Relaxed point defects in InGa15As16 (P3m1)

Each is one defect in a periodic cell, named by the atoms that it adds and removes. Nearby atoms may have rearranged, and its site needn't be the most stable one. Unless it was free, the lattice is the bulk crystal's, which may come from another functional.

One interstitial As atom (As49Ga45In3, charge +1), loosely relaxed in r2SCAN:
97
Lattice="0 0 13.2404 12.0412 6.952 0 0 13.904 0" pbc="T T T"
Ga 0.002 6.927 0.003
Ga 8.033 6.928 0.004
In 4.041 6.957 0.015
Ga 6.023 10.429 0.01
Ga 4.026 13.878 0.002
In 8.031 13.918 0.018
Ga 6.028 17.373 0.011
Ga 10.045 17.372 0.013
In 0.047 0.054 0.073
As 2.101 3.559 2.359
As 9.87 10.499 2.363
As 8.013 6.916 2.479
As 1.997 10.349 2.456
As 6.007 10.429 2.481
As 3.998 13.865 2.482
As 12.026 13.864 2.48
As 5.998 17.361 2.485
As 10.033 17.364 2.485
As 4.039 6.96 2.608
As 8.005 13.925 2.614
As 12.03 6.972 2.814
Ga 11.993 9.648 3.044
Ga 2.012 5.82 3.34
Ga 7.975 9.22 3.305
Ga 4.017 9.272 3.347
Ga 6.003 12.731 3.35
Ga 3.983 16.175 3.316
Ga 12.019 16.177 3.312
Ga 6.018 5.754 3.351
Ga 2.068 12.604 3.373
Ga 10.003 12.761 3.362
Ga 8.004 16.244 3.35
Ga 9.963 19.645 3.389
As 0.961 1.141 4.981
As 11.983 10.232 5.469
As 6.06 5.735 5.811
As 2.102 5.918 5.802
As 4.09 9.222 5.804
As 7.997 9.215 5.768
As 2.158 12.445 5.849
As 6.038 12.73 5.808
As 9.982 12.776 5.824
As 3.991 16.172 5.783
As 8 16.216 5.81
As 12.025 16.178 5.777
As 9.975 19.586 5.83
Ga 2.122 3.637 6.628
Ga 0 6.931 6.606
Ga 4.13 6.963 6.642
Ga 6.042 10.428 6.629
Ga 0.046 13.503 6.626
Ga 4.028 13.837 6.644
Ga 8.002 13.934 6.641
Ga 6.009 17.343 6.638
Ga 8.036 6.92 6.659
Ga 2.053 10.187 6.677
Ga 9.886 10.447 6.654
Ga 10.021 17.299 6.656
As 2.022 3.474 9.071
As 0 6.946 9.059
As 4.042 6.942 9.105
As 8.041 6.934 9.109
As 1.999 10.377 9.117
As 6.033 10.415 9.081
As 10.007 10.407 9.092
As 0.015 13.885 9.065
As 4.017 13.886 9.095
As 8.02 13.904 9.108
As 6.014 17.357 9.088
As 10.048 17.359 9.111
Ga 1.996 5.797 9.878
Ga 6.035 5.76 9.912
Ga 8.002 9.241 9.938
Ga 4.026 9.265 9.912
Ga 12.039 9.272 9.857
Ga 2.013 12.713 9.902
Ga 6.011 12.72 9.911
Ga 10.04 12.74 9.879
Ga 4.018 16.197 9.923
Ga 8.021 16.226 9.916
Ga 10.046 19.68 9.931
Ga 12.031 16.184 9.953
As 0.012 2.438 12.34
As 1.942 5.785 12.323
As 10.109 12.72 12.325
As 6.114 5.727 12.36
As 8 9.241 12.396
As 4.031 9.364 12.357
As 2.085 12.683 12.382
As 5.951 12.691 12.363
As 4.036 16.195 12.388
As 12.037 16.198 12.419
As 8.034 16.33 12.365
As 9.995 19.66 12.418
Ga 2.058 3.519 13.138
Ga 9.997 10.448 13.136
Ga 2.015 10.397 13.227

One interstitial As atom (As49Ga45In3, charge +3), loosely relaxed in r2SCAN:
97
Lattice="0 0 13.2404 12.0412 6.952 0 0 13.904 0" pbc="T T T"
Ga 2.003 3.467 0.026
Ga 0.02 6.952 0.022
Ga 2.043 10.426 0.025
Ga 6.034 10.442 0.022
Ga 10.053 10.46 0.025
Ga 4.003 13.898 0.026
In 0.106 0.065 0.066
In 3.884 7.021 0.071
Ga 8.039 7.052 0.073
In 8.019 13.762 0.07
Ga 5.95 17.336 0.069
Ga 10.129 17.337 0.071
As 2.007 3.475 2.484
As 6.021 3.477 2.516
As 0.002 6.952 2.479
As 8.028 6.962 2.521
As 2.014 10.431 2.484
As 6.022 10.431 2.479
As 10.038 10.436 2.484
As 4.011 13.905 2.484
As 10.043 17.376 2.52
As 4.016 6.949 2.642
As 12.031 6.949 2.641
As 8.024 13.91 2.642
Ga 4 2.312 3.325
Ga 1.973 5.775 3.341
Ga 0.012 9.261 3.325
Ga 4.013 9.302 3.341
Ga 8.024 9.287 3.326
Ga 12.035 9.299 3.342
Ga 2.026 12.73 3.342
Ga 5.985 12.729 3.34
Ga 10.059 12.734 3.342
Ga 6.036 5.783 3.354
Ga 10.007 5.779 3.355
Ga 8.025 16.244 3.354
As 0.007 2.337 5.796
As 4.018 2.319 5.796
As 1.989 5.788 5.793
As 6.02 5.797 5.822
As 10.034 5.793 5.821
As 0.006 9.275 5.792
As 4.013 9.291 5.794
As 8.035 9.272 5.793
As 2.026 12.743 5.797
As 6.007 12.733 5.793
As 10.05 12.735 5.795
As 8.03 16.22 5.821
Ga 0.027 0.015 6.569
Ga 2.021 3.479 6.608
Ga 6.032 3.482 6.608
Ga 0.001 6.961 6.607
Ga 3.991 6.97 6.565
Ga 8.033 6.955 6.604
Ga 2.009 10.434 6.613
Ga 6.031 10.422 6.607
Ga 10.042 10.426 6.614
Ga 4.024 13.911 6.609
Ga 8.031 13.875 6.566
Ga 10.041 17.381 6.605
As 0.113 0.068 9.045
As 3.881 7.026 9.037
As 8.022 13.759 9.039
As 2.032 3.488 9.066
As 6.014 3.476 9.122
As 8.028 6.974 9.111
As 1.986 10.447 9.073
As 6.02 10.401 9.067
As 10.038 10.404 9.074
As 4.034 13.92 9.067
As 12.016 13.917 9.066
As 10.052 17.372 9.111
Ga 5.848 5.907 9.804
Ga 10.187 5.883 9.817
Ga 8.036 16.024 9.807
Ga 0.015 2.366 9.892
Ga 1.938 5.78 9.889
Ga 3.988 9.323 9.889
Ga 2.051 12.74 9.892
Ga 5.974 12.696 9.889
Ga 10.063 12.703 9.889
Ga 3.989 2.306 9.953
Ga 0.023 9.253 9.954
Ga 8.024 9.301 9.955
As 8.001 4.626 11.064
As 1.912 5.715 12.337
As 4.049 9.382 12.337
As 12.032 9.383 12.343
As 2.093 12.679 12.343
As 5.906 12.699 12.337
As 10.146 12.722 12.337
As 6.11 5.76 12.351
As 0.058 9.253 12.412
As 8.045 9.324 12.413
As 3.98 16.199 12.412
As 8.045 16.316 12.354
As 9.949 19.646 12.365

One interstitial As atom (As49Ga45In3, charge -1), loosely relaxed in r2SCAN:
97
Lattice="0 0 13.2404 12.0412 6.952 0 0 13.904 0" pbc="T T T"
Ga 2.018 3.461 0.024
Ga 6.028 10.432 0.006
In 0.026 13.888 0.019
Ga 4.03 13.915 0.024
In 4.063 6.903 0.089
In 8.055 13.925 0.059
As 6.329 16.083 2.004
As 4.949 4.246 2.197
As 10.099 17.375 2.447
As 1.79 3.441 2.493
As 0.014 6.927 2.461
As 8.026 6.959 2.473
As 9.99 10.35 2.453
As 1.977 10.466 2.456
As 5.985 10.456 2.48
As 3.961 13.912 2.509
As 12.018 20.82 2.618
As 3.95 7.122 2.68
As 8.182 13.738 2.658
Ga 3.859 2.375 3.329
Ga 1.992 5.772 3.329
Ga 0.027 9.241 3.281
Ga 11.91 9.217 3.349
Ga 7.967 9.272 3.299
Ga 1.992 12.724 3.342
Ga 6.015 12.774 3.322
Ga 10 19.671 3.334
Ga 6.009 5.954 3.423
Ga 3.955 9.416 3.372
Ga 10.161 12.595 3.354
Ga 8.245 16.114 3.361
As 0.003 2.302 5.808
As 2.031 5.78 5.8
As 6.054 5.812 5.849
As 0.045 9.248 5.752
As 4.035 9.299 5.83
As 8.04 9.271 5.771
As 2.019 12.729 5.808
As 6.032 12.743 5.789
As 10.095 12.707 5.81
As 4.037 16.216 5.769
As 8.076 16.218 5.798
As 10.043 19.692 5.795
Ga 2.032 3.464 6.602
Ga 0.041 6.944 6.629
Ga 4.03 6.962 6.634
Ga 8.064 6.97 6.636
Ga 2.023 10.424 6.64
Ga 6.056 10.438 6.635
Ga 10.052 10.402 6.639
Ga 0.019 13.891 6.631
Ga 4.032 13.9 6.608
Ga 8.067 13.876 6.583
Ga 6.048 17.374 6.588
Ga 10.104 17.374 6.584
As 10.114 17.386 9.028
As 2.03 3.465 9.062
As 0.034 6.95 9.089
As 4.042 6.941 9.108
As 8.063 6.962 9.086
As 2.025 10.409 9.094
As 6.056 10.428 9.096
As 10.046 10.4 9.093
As 0.027 13.889 9.102
As 4.039 13.895 9.067
As 8.066 13.86 9.051
As 6.056 17.349 9.052
Ga 8.117 16.198 9.782
Ga 0.02 2.313 9.898
Ga 2.022 5.769 9.918
Ga 6.069 5.766 9.889
Ga 0.024 9.256 9.944
Ga 4.039 9.273 9.91
Ga 2.043 12.724 9.903
Ga 6.032 12.744 9.92
Ga 10.074 12.716 9.899
Ga 4.021 16.202 9.906
Ga 10.043 19.679 9.905
Ga 8.04 9.261 9.954
As 8.136 16.265 12.198
As 0.022 2.391 12.344
As 6.137 5.71 12.342
As 1.964 5.729 12.375
As 0.045 9.253 12.409
As 4.051 9.322 12.362
As 8.039 9.26 12.42
As 2.119 12.687 12.353
As 5.961 12.709 12.381
As 10.131 12.685 12.351
As 4.013 16.208 12.363
As 9.975 19.637 12.358
Ga 6.122 17.287 13.114
Ga 0.026 6.922 13.227
Ga 8.04 6.932 13.23
Ga 2.06 10.42 13.223
Ga 10.068 10.414 13.219
Ga 10.063 17.353 13.201

One interstitial As atom (As49Ga45In3, charge -3), loosely relaxed in r2SCAN:
97
Lattice="0 0 13.2404 12.0412 6.952 0 0 13.904 0" pbc="T T T"
In 0.021 0.088 0.037
Ga 10.061 10.628 0.011
Ga 4.02 13.887 0.011
In 7.97 13.88 0.046
In 4.153 6.464 0.14
Ga 5.204 4.042 0.3
As 2.023 3.478 2.438
As 7.991 6.902 2.449
As 10.057 17.369 2.445
As 0.02 6.959 2.473
As 6.027 10.429 2.467
As 10.067 10.443 2.483
As 2.012 10.459 2.484
As 4.02 13.887 2.494
As 6.008 17.356 2.549
As 0.012 0.019 2.631
As 8.038 13.878 2.642
As 4.031 6.982 2.684
Ga 0.026 2.357 3.349
Ga 2.009 5.778 3.334
Ga 10.008 5.777 3.303
Ga 8.031 9.242 3.264
Ga 0.011 9.278 3.305
Ga 4.005 16.209 3.332
Ga 8.043 16.223 3.33
Ga 6.012 5.744 3.432
Ga 4.012 9.319 3.36
Ga 2.018 12.736 3.366
Ga 6.002 12.707 3.367
Ga 10.072 12.726 3.352
As 0.01 2.326 5.817
As 1.998 5.766 5.795
As 0.03 9.265 5.773
As 4.028 9.283 5.824
As 8.046 9.253 5.756
As 2.023 12.736 5.828
As 6.023 12.707 5.83
As 10.063 12.734 5.81
As 4.002 16.193 5.787
As 8.065 16.211 5.801
As 10.05 19.679 5.775
As 6.036 5.784 5.876
Ga 2.024 3.46 6.649
Ga 0.02 6.956 6.628
Ga 3.988 6.954 6.648
Ga 8.077 6.951 6.64
Ga 10.034 10.416 6.64
Ga 0.01 13.901 6.63
Ga 4.03 13.893 6.644
Ga 8.045 13.882 6.617
Ga 6.029 17.335 6.616
Ga 10.076 17.372 6.625
Ga 2.027 10.421 6.661
Ga 6.052 10.384 6.682
As 2.039 3.459 9.099
As 4.063 6.883 9.087
As 8.086 6.926 9.077
As 0.015 6.961 9.081
As 2.058 10.393 9.115
As 6.036 10.358 9.147
As 10.015 10.384 9.099
As 8.052 13.821 9.079
As 0.037 13.894 9.1
As 4.036 13.884 9.096
As 6.057 17.267 9.057
As 10.091 17.372 9.073
Ga 0.003 2.325 9.898
Ga 2.02 5.797 9.886
Ga 0.037 9.273 9.943
Ga 2.036 12.714 9.905
Ga 6.016 12.686 9.908
Ga 10.076 12.702 9.898
Ga 8.117 16.14 9.868
Ga 10.057 19.682 9.93
Ga 6.163 5.618 10.01
Ga 4.036 9.177 10.042
Ga 4.034 16.19 9.967
Ga 8.013 9.206 10.078
As 6.037 7.249 11.808
As 7.096 4.492 12.195
As 1.899 5.746 12.331
As 11.953 9.42 12.344
As 8.226 16.245 12.286
As 0.139 9.314 12.407
As 5.913 12.657 12.363
As 2.072 12.778 12.357
As 10.15 12.85 12.352
As 3.945 16.17 12.426
As 10.054 19.661 12.38
As 3.948 9.247 12.509
As 8.163 9.363 12.534
Ga 1.942 3.452 13.168
Ga 7.986 6.805 13.19
Ga 0.064 7.026 13.234
Ga 6.012 10.361 13.207
Ga 2.082 10.542 13.237
Ga 10.171 17.351 13.194

One interstitial As atom (As49Ga45In3, charge +2, atomic moments summing to 0.6 μB), loosely relaxed in r2SCAN:
97
Lattice="0 0 13.2404 12.0412 6.952 0 0 13.904 0" pbc="T T T"
Ga 2.001 3.462 0.016
Ga 0.016 6.936 0.015
Ga 2.038 10.418 0.018
Ga 6.025 10.438 0.014
Ga 10.052 10.454 0.015
Ga 4.011 13.886 0.014
In 3.871 7.028 0.067
Ga 8.035 7.059 0.084
In 8.024 13.769 0.072
In 0.143 13.984 0.075
Ga 5.958 17.321 0.065
Ga 10.121 17.314 0.077
As 2.002 3.47 2.478
As 0 6.946 2.475
As 8.023 6.963 2.529
As 2.015 10.426 2.478
As 6.014 10.431 2.472
As 10.043 10.435 2.475
As 4.009 13.902 2.478
As 6.018 17.371 2.517
As 10.041 17.364 2.526
As 4.006 6.947 2.639
As 8.021 13.893 2.647
As 12.035 20.848 2.643
Ga 3.996 2.308 3.32
Ga 1.969 5.771 3.342
Ga 0.015 9.255 3.321
Ga 4.012 9.294 3.343
Ga 8.025 9.3 3.308
Ga 12.034 9.293 3.344
Ga 2.029 12.726 3.344
Ga 5.982 12.726 3.344
Ga 10.055 12.731 3.345
Ga 10.006 19.677 3.349
Ga 6.026 5.776 3.35
Ga 8.021 16.228 3.36
As 0.002 2.335 5.799
As 4.011 2.318 5.784
As 1.992 5.787 5.795
As 6.02 5.793 5.812
As 10.027 5.793 5.809
As 0.012 9.269 5.78
As 4.015 9.287 5.796
As 8.032 9.297 5.764
As 2.023 12.742 5.799
As 6.003 12.74 5.797
As 10.051 12.742 5.799
As 8.028 16.223 5.822
Ga 0.015 0.009 6.577
Ga 2.018 3.477 6.608
Ga 6.018 3.474 6.615
Ga 0.005 6.962 6.611
Ga 3.999 6.964 6.58
Ga 8.028 6.987 6.573
Ga 2.009 10.431 6.61
Ga 6.03 10.431 6.606
Ga 10.039 10.432 6.611
Ga 4.019 13.915 6.615
Ga 8.03 13.884 6.583
Ga 10.051 17.375 6.602
As 8.028 7.017 9.047
As 0.066 0.042 9.055
As 2.023 3.483 9.067
As 6.005 3.471 9.097
As 3.936 6.999 9.055
As 1.999 10.442 9.069
As 6.024 10.422 9.064
As 10.04 10.426 9.07
As 8.026 13.822 9.059
As 4.026 13.924 9.073
As 12.033 13.922 9.069
As 10.067 17.365 9.082
Ga 5.939 5.87 9.8
Ga 10.097 5.85 9.802
Ga 8.033 16.115 9.829
Ga 3.995 2.315 9.94
Ga 0.007 2.351 9.88
Ga 1.961 5.784 9.882
Ga 0.024 9.264 9.939
Ga 4.001 9.31 9.878
Ga 8.028 9.309 9.929
Ga 2.036 12.742 9.882
Ga 5.986 12.719 9.887
Ga 10.059 12.727 9.885
As 8.036 4.688 11.285
As 1.909 5.709 12.333
As 4.04 9.384 12.329
As 12.027 9.38 12.334
As 2.096 12.667 12.337
As 5.915 12.686 12.338
As 10.143 12.708 12.337
As 6.073 5.774 12.384
As 0.056 9.241 12.409
As 8.04 9.323 12.401
As 3.977 16.191 12.408
As 8.043 16.26 12.381
As 9.991 19.662 12.401

One interstitial As atom (As49Ga45In3, charge -2, atomic moments summing to 0.6 μB), loosely relaxed in r2SCAN:
97
Lattice="0 0 13.2404 12.0412 6.952 0 0 13.904 0" pbc="T T T"
In 0.009 0.041 0.044
Ga 0.052 6.999 0.003
Ga 2.066 10.51 0.017
Ga 10.102 10.574 0.03
Ga 4.01 13.9 0.015
In 4.14 6.514 0.123
In 7.986 13.853 0.054
Ga 5.266 4.1 0.309
As 2.024 3.48 2.455
As 7.994 6.925 2.459
As 0.017 6.956 2.48
As 6.019 10.438 2.481
As 10.067 10.438 2.492
As 2.008 10.458 2.496
As 4.015 13.897 2.499
As 10.05 17.364 2.451
As 0.012 0.015 2.635
As 8.035 13.881 2.647
As 6.018 17.373 2.557
As 4.026 6.987 2.683
Ga 2.006 5.782 3.343
Ga 0.007 9.274 3.312
Ga 8.027 9.26 3.275
Ga 4.011 16.218 3.336
Ga 8.042 16.224 3.34
Ga 10.009 19.681 3.297
Ga 0.026 2.351 3.356
Ga 6.008 5.76 3.433
Ga 4.006 9.319 3.37
Ga 2.018 12.74 3.375
Ga 5.996 12.72 3.37
Ga 10.069 12.728 3.355
As 0.015 2.321 5.821
As 2 5.768 5.805
As 0.028 9.263 5.779
As 4.027 9.283 5.829
As 8.047 9.271 5.756
As 2.025 12.736 5.835
As 6.019 12.713 5.832
As 10.065 12.73 5.812
As 4.012 16.201 5.796
As 8.06 16.209 5.811
As 10.056 19.673 5.766
As 6.047 5.795 5.877
Ga 2.028 3.46 6.648
Ga 0.019 6.954 6.631
Ga 3.997 6.955 6.636
Ga 8.094 6.966 6.607
Ga 10.044 10.415 6.641
Ga 0.009 13.896 6.631
Ga 4.03 13.899 6.649
Ga 8.046 13.875 6.615
Ga 6.035 17.35 6.619
Ga 10.074 17.369 6.624
Ga 2.025 10.419 6.661
Ga 6.048 10.393 6.675
As 8.1 6.936 9.042
As 2.036 3.447 9.099
As 0.015 6.95 9.085
As 4.033 6.895 9.085
As 2.049 10.386 9.116
As 6.032 10.362 9.139
As 10.023 10.376 9.099
As 8.051 13.807 9.076
As 0.032 13.879 9.104
As 4.033 13.883 9.103
As 6.063 17.248 9.069
As 10.087 17.359 9.074
Ga 0.004 2.307 9.897
Ga 6.136 5.655 9.862
Ga 2.007 5.772 9.896
Ga 0.032 9.259 9.947
Ga 2.034 12.704 9.909
Ga 6.013 12.686 9.913
Ga 10.075 12.691 9.899
Ga 8.13 16.114 9.877
Ga 10.049 19.667 9.92
Ga 4.035 9.194 10.034
Ga 8.01 9.208 10.042
Ga 4.023 16.187 9.978
As 6.066 7.192 11.761
As 7.156 4.579 12.13
As 1.899 5.728 12.339
As 11.989 9.378 12.347
As 8.166 16.223 12.295
As 0.111 9.293 12.413
As 2.075 12.747 12.361
As 5.907 12.664 12.366
As 10.149 12.8 12.355
As 3.995 16.193 12.435
As 10.008 19.633 12.375
As 3.95 9.241 12.502
As 8.131 9.413 12.5
Ga 1.969 3.441 13.19
Ga 8.047 6.977 13.203
Ga 5.977 10.39 13.235
Ga 10.128 17.312 13.202

One interstitial Ga atom (As48Ga46In3, charge +3), loosely relaxed in r2SCAN:
97
Lattice="0 0 13.2404 12.0412 6.952 0 0 13.904 0" pbc="T T T"
Ga 2.005 3.477 0.006
Ga 0.003 6.944 0.011
Ga 2.026 10.436 0.005
Ga 6.019 10.43 0.012
Ga 10.051 10.438 0.006
Ga 4.015 13.897 0.004
As 6.001 3.468 2.446
As 8.024 6.963 2.447
As 1.998 3.483 2.476
As 2.014 10.434 2.476
As 6.013 10.431 2.48
As 10.042 10.433 2.476
As 4.015 13.894 2.474
As 12.038 13.896 2.48
As 10.039 17.376 2.452
As 0.022 0.014 2.604
As 3.996 6.961 2.601
As 8.024 13.884 2.601
Ga 6.011 5.787 3.246
Ga 10.032 5.798 3.243
Ga 8.011 16.218 3.245
Ga 3.992 2.306 3.266
Ga 1.983 5.783 3.321
Ga 0.003 9.264 3.259
Ga 4.009 9.287 3.32
Ga 8.023 9.279 3.263
Ga 12.036 9.294 3.325
Ga 2.023 12.732 3.323
Ga 5.996 12.734 3.321
Ga 10.044 12.735 3.32
Ga 8.044 18.539 5.492
As 3.921 2.266 5.732
As 0.08 9.227 5.727
As 8.031 9.365 5.73
As 1.988 5.767 5.789
As 5.976 5.805 5.796
As 10.097 5.841 5.804
As 4.032 9.301 5.787
As 12.032 9.3 5.793
As 2.037 12.717 5.792
As 5.991 12.742 5.79
As 10.075 12.738 5.787
As 8.001 16.16 5.799
Ga 2.003 3.473 6.662
Ga 0.01 6.955 6.658
Ga 3.819 7.073 6.737
Ga 8.046 7.169 6.727
Ga 2.021 10.422 6.661
Ga 6.029 10.435 6.658
Ga 10.04 10.439 6.662
Ga 8.042 13.669 6.737
Ga 4.014 13.901 6.661
Ga 0.217 14.02 6.731
Ga 5.832 17.26 6.715
Ga 10.227 17.282 6.734
As 2.014 3.469 9.104
As 5.99 3.459 9.125
As 0.001 6.967 9.101
As 8.026 6.98 9.135
As 1.996 10.417 9.104
As 6.033 10.423 9.102
As 10.02 10.427 9.105
As 4.011 13.914 9.103
As 10.056 17.367 9.139
As 0.018 0.01 9.154
As 3.997 6.961 9.156
As 8.026 13.886 9.157
Ga 1.967 5.77 9.931
Ga 6.021 5.784 9.9
Ga 10.025 5.792 9.906
Ga 4.014 9.306 9.933
Ga 12.03 9.307 9.932
Ga 2.03 12.721 9.931
Ga 5.979 12.725 9.932
Ga 10.062 12.732 9.934
Ga 8.016 16.229 9.902
Ga 3.981 2.299 9.975
Ga 0.019 9.252 9.983
Ga 8.021 9.296 9.982
As 6.097 5.749 12.347
As 8.028 16.31 12.348
As 4.005 2.311 12.433
As 0.003 2.418 12.372
As 1.915 5.737 12.373
As 0.016 9.263 12.442
As 8.032 9.285 12.44
As 4.02 9.369 12.373
As 2.094 12.697 12.371
As 5.927 12.69 12.374
As 10.122 12.701 12.373
As 9.955 19.65 12.351
Ga 6.024 3.477 13.203
In 4.009 6.952 13.237
Ga 8.029 6.954 13.202
In 0.007 13.906 13.239
In 8.025 13.898 13.237
Ga 10.039 17.377 13.205

One interstitial Ga atom (As48Ga46In3, charge +1), relaxed in r2SCAN:
97
Lattice="0 0 13.2404 12.0412 6.952 0 0 13.904 0" pbc="T T T"
Ga 1.997 3.515 0.029
In 4.009 6.944 0.025
Ga 8.022 6.946 0.01
Ga 2.005 10.352 0.035
Ga 6.007 10.418 0.012
Ga 9.971 10.458 0.033
Ga 4.045 13.869 0.029
In 8.02 13.899 0.028
Ga 12.027 13.888 0.01
Ga 6.087 17.416 0.031
Ga 10.031 17.37 0.008
In 11.983 20.82 0.069
As 1.996 3.476 2.496
As 6.025 3.478 2.492
As 8.02 6.943 2.479
As 2.002 10.41 2.496
As 6.005 10.424 2.478
As 10.017 10.432 2.495
As 4.008 13.893 2.495
As 12.031 13.89 2.478
As 10.025 17.377 2.478
As 4.009 6.945 2.619
As 8.019 13.902 2.622
As 12.033 6.946 2.65
Ga 4.006 2.313 3.304
Ga 1.98 5.787 3.349
Ga 6.025 5.783 3.348
Ga 4.009 9.272 3.349
Ga 8.002 9.258 3.302
Ga 12.021 9.29 3.35
Ga 6.001 12.725 3.348
Ga 10.034 12.741 3.349
Ga 8.021 16.231 3.347
Ga 12.018 16.205 3.302
Ga 9.997 5.772 3.351
Ga 2.014 12.719 3.35
As 1.993 5.792 5.81
As 6.025 5.794 5.805
As 4.013 9.264 5.806
As 8.007 9.259 5.764
As 12.026 9.278 5.814
As 2.008 12.726 5.815
As 6.014 12.731 5.81
As 10.03 12.747 5.806
As 4.01 16.217 5.774
As 8.031 16.222 5.804
As 12.023 16.206 5.764
As 10.013 19.682 5.815
Ga 2.01 3.474 6.603
Ga 4.015 6.944 6.628
Ga 8.024 6.959 6.626
Ga 1.992 10.395 6.587
Ga 6.021 10.417 6.624
Ga 10.001 10.428 6.586
Ga 4.016 13.903 6.605
Ga 8.024 13.904 6.628
Ga 12.035 13.905 6.625
Ga 6.024 17.379 6.585
Ga 10.041 17.368 6.626
Ga 12.035 20.85 6.606
As 6.066 3.501 9.044
As 1.989 10.327 9.045
As 9.939 10.46 9.044
As 2.008 3.486 9.074
As 4.018 6.935 9.104
As 12.021 6.939 9.095
As 8.026 6.972 9.084
As 6.01 10.413 9.082
As 4.023 13.9 9.076
As 8.016 13.915 9.105
As 12.025 13.899 9.083
As 10.052 17.366 9.084
Ga 11.928 9.345 9.837
Ga 2.013 12.608 9.84
Ga 4.096 2.367 9.893
Ga 1.982 5.797 9.901
Ga 6.035 5.791 9.903
Ga 9.997 5.771 9.902
Ga 4.012 9.254 9.903
Ga 7.988 9.264 9.949
Ga 6.01 12.721 9.901
Ga 10.019 12.752 9.902
Ga 8.033 16.236 9.903
Ga 12.018 16.19 9.949
Ga 1.971 15.036 11.124
As 1.912 5.757 12.353
As 6.099 5.755 12.355
As 8.006 9.261 12.414
As 4.014 9.352 12.353
As 11.991 9.379 12.371
As 2.077 12.641 12.373
As 5.945 12.677 12.353
As 10.104 12.701 12.352
As 4.058 16.244 12.434
As 12.027 16.201 12.413
As 8.034 16.304 12.355
As 9.923 19.629 12.354

One interstitial In atom (As48Ga45In4, charge +3), loosely relaxed in r2SCAN:
97
Lattice="0 0 13.2404 12.0412 6.952 0 0 13.904 0" pbc="T T T"
In 4.011 6.954 0.001
In 8.027 13.902 0.001
As 2.032 3.666 2.41
As 2.019 10.257 2.406
As 9.897 10.516 2.405
As 4.171 13.826 2.408
As 6.198 17.479 2.401
As 8.013 6.972 2.466
As 6.003 10.419 2.464
As 12.016 13.898 2.464
As 10.044 17.364 2.466
As 4.032 6.944 2.607
As 8.03 13.921 2.607
As 11.879 20.74 2.568
In 2.011 1.166 2.919
Ga 7.985 9.262 3.331
Ga 12.01 16.194 3.331
Ga 4.319 2.518 3.379
Ga 6.04 5.824 3.387
Ga 4.044 9.256 3.378
Ga 11.74 9.443 3.44
Ga 1.994 12.394 3.431
Ga 10.035 12.773 3.378
Ga 8.066 16.222 3.386
Ga 9.823 5.679 3.454
Ga 1.973 5.974 3.458
Ga 6.15 12.639 3.459
As 4.037 2.332 5.803
As 6.022 5.795 5.828
As 4.015 9.278 5.821
As 8.026 9.266 5.781
As 2.01 12.716 5.847
As 10.043 12.743 5.822
As 8.031 16.222 5.827
As 12.037 16.222 5.781
As 1.999 5.819 5.864
As 9.994 5.771 5.863
As 12.019 9.286 5.853
As 6.037 12.726 5.865
Ga 2.018 3.493 6.617
Ga 6.033 10.4 6.645
Ga 4.033 13.903 6.615
Ga 12.027 13.926 6.646
Ga 12.019 20.84 6.621
Ga 6.052 3.493 6.656
Ga 4.031 6.968 6.653
Ga 8.011 6.973 6.651
Ga 1.999 10.384 6.658
Ga 9.993 10.443 6.66
Ga 8.051 13.909 6.653
Ga 10.045 17.353 6.65
As 2.013 3.472 9.073
As 6.016 3.474 9.097
As 4.017 6.956 9.11
As 8.022 6.97 9.094
As 12.036 6.95 9.092
As 1.996 10.415 9.102
As 6.031 10.418 9.087
As 10.017 10.428 9.104
As 4.009 13.914 9.072
As 8.031 13.907 9.11
As 12.036 13.921 9.087
As 10.045 17.37 9.093
Ga 4.008 2.317 9.913
Ga 1.986 5.793 9.873
Ga 6.027 5.791 9.894
Ga 10.006 5.78 9.882
Ga 4.017 9.281 9.895
Ga 8.014 9.267 9.943
Ga 12.034 9.282 9.882
Ga 2.01 12.736 9.881
Ga 6.006 12.733 9.872
Ga 10.044 12.747 9.896
Ga 8.027 16.232 9.893
Ga 12.03 16.216 9.942
As 9.92 5.728 12.338
As 1.922 5.773 12.33
As 6.098 5.764 12.342
As 4.028 9.359 12.345
As 2.089 12.698 12.348
As 5.961 12.683 12.329
As 10.118 12.713 12.345
As 8.042 16.306 12.342
As 0.004 2.414 12.351
As 8.024 9.263 12.408
As 4.029 16.227 12.397
As 12.036 16.221 12.407
Ga 2.019 3.506 13.143
Ga 4.043 13.892 13.143
Ga 6.052 3.494 13.161
Ga 8.026 6.948 13.223
In 12.011 6.933 13.172
Ga 0.002 6.951 13.22
Ga 2.02 10.419 13.167
Ga 6.024 10.429 13.22
Ga 10.035 10.442 13.165
Ga 10.033 17.379 13.223
